Relaxed structures: Pnma SrCaGe(001) on Pnma SrCaSi(001)

1 cell of SrCaGe(001) on 1 of SrCaSi(001), with [010] along [010]; the film is strained by −0.2% and −0.3% in the plane and +0.3% along its normal. The learned potential PET-MAD placed the film on the substrate, for up to three pairs of terminations. DFT then relaxed up to 6 Å on each side of the interface, with the rest of the substrate held and the rest of the film rigid, and the same atoms of each slab alone.

The interface (20 Ca, 10 Ge, 10 Si and 20 Sr atoms), relaxed in r2SCAN+rVV10:
60
Lattice="4.911 0 0 0 8.0662 0 0 0 57.6" pbc="T T F"
Sr 3.684 3.732 6.717
Si 1.227 1.974 7.531
Ca 1.221 7.08 7.545
Ca 3.683 1.132 8.994
Si 3.678 6.144 9.149
Sr 1.227 3.935 9.928
Sr 1.23 7.945 11.21
Si 3.683 2.153 11.883
Ca 3.683 5.225 12.174
Ca 1.228 2.841 13.523
Si 1.228 5.913 13.814
Sr 3.683 0.173 14.482
Sr 3.683 4.206 15.768
Si 1.228 1.88 16.435
Ca 1.228 6.874 16.727
Ca 3.683 1.192 18.075
Si 3.683 6.186 18.367
Sr 1.228 3.86 19.034
Sr 1.228 7.893 20.32
Si 3.683 2.153 20.988
Ca 3.683 5.225 21.279
Ca 1.228 2.841 22.628
Si 1.228 5.913 22.92
Sr 3.683 0.175 23.583
Sr 3.685 4.22 24.857
Si 1.23 1.892 25.532
Ca 1.23 6.891 25.814
Ca 3.686 1.22 27.159
Si 3.685 6.218 27.441
Sr 1.23 3.892 28.115
Sr 1.232 7.932 29.384
Ge 3.688 2.191 30.064
Ca 3.687 5.271 30.346
Ca 1.232 2.871 31.7
Ge 1.231 5.951 31.986
Sr 3.688 0.206 32.663
Sr 3.688 4.238 33.933
Ge 1.231 1.923 34.609
Ca 1.233 6.894 34.903
Ca 3.688 1.247 36.252
Ge 3.689 6.212 36.546
Sr 1.232 3.918 37.215
Sr 1.236 7.953 38.507
Ge 3.692 2.181 39.179
Ca 3.689 5.276 39.471
Ca 1.235 2.858 40.825
Ge 1.234 5.958 41.118
Sr 3.69 0.185 41.793
Sr 3.686 4.218 43.078
Ge 1.231 1.923 43.752
Ca 1.233 6.894 44.047
Ca 3.688 1.247 45.395
Ge 3.689 6.212 45.689
Sr 1.233 3.949 46.381
Sr 1.235 8 47.649
Ge 3.688 2.125 48.443
Ca 3.689 5.2 48.582
Ca 1.232 3.072 50.072
Ge 1.231 6.028 50.052
Sr 3.688 7.773 50.895

The strained slab of Pnma SrCaGe(001) alone (10 Ca, 10 Ge and 10 Sr atoms), relaxed in r2SCAN+rVV10:
30
Lattice="4.911 0 0 0 8.0662 0 0 0 34.56" pbc="T T F"
Sr 1.234 0.374 6.534
Ge 3.688 2.12 7.377
Ca 3.689 5.075 7.357
Ca 1.235 2.947 8.847
Ge 1.234 6.022 8.987
Sr 3.692 0.148 9.78
Sr 3.691 4.201 11.046
Ge 1.232 1.934 11.74
Ca 1.234 6.905 12.035
Ca 3.689 1.258 13.383
Ge 3.69 6.224 13.677
Sr 1.234 3.929 14.346
Sr 1.238 7.964 15.639
Ge 3.693 2.192 16.31
Ca 3.691 5.287 16.602
Ca 1.236 2.869 17.957
Ge 1.235 5.969 18.249
Sr 3.691 0.197 18.924
Sr 3.687 4.229 20.209
Ge 1.232 1.934 20.883
Ca 1.234 6.905 21.178
Ca 3.689 1.258 22.526
Ge 3.69 6.224 22.82
Sr 1.235 3.96 23.512
Sr 1.236 8.011 24.78
Ge 3.689 2.137 25.574
Ca 3.691 5.211 25.713
Ca 1.234 3.083 27.203
Ge 1.232 6.039 27.183
Sr 3.69 7.785 28.026
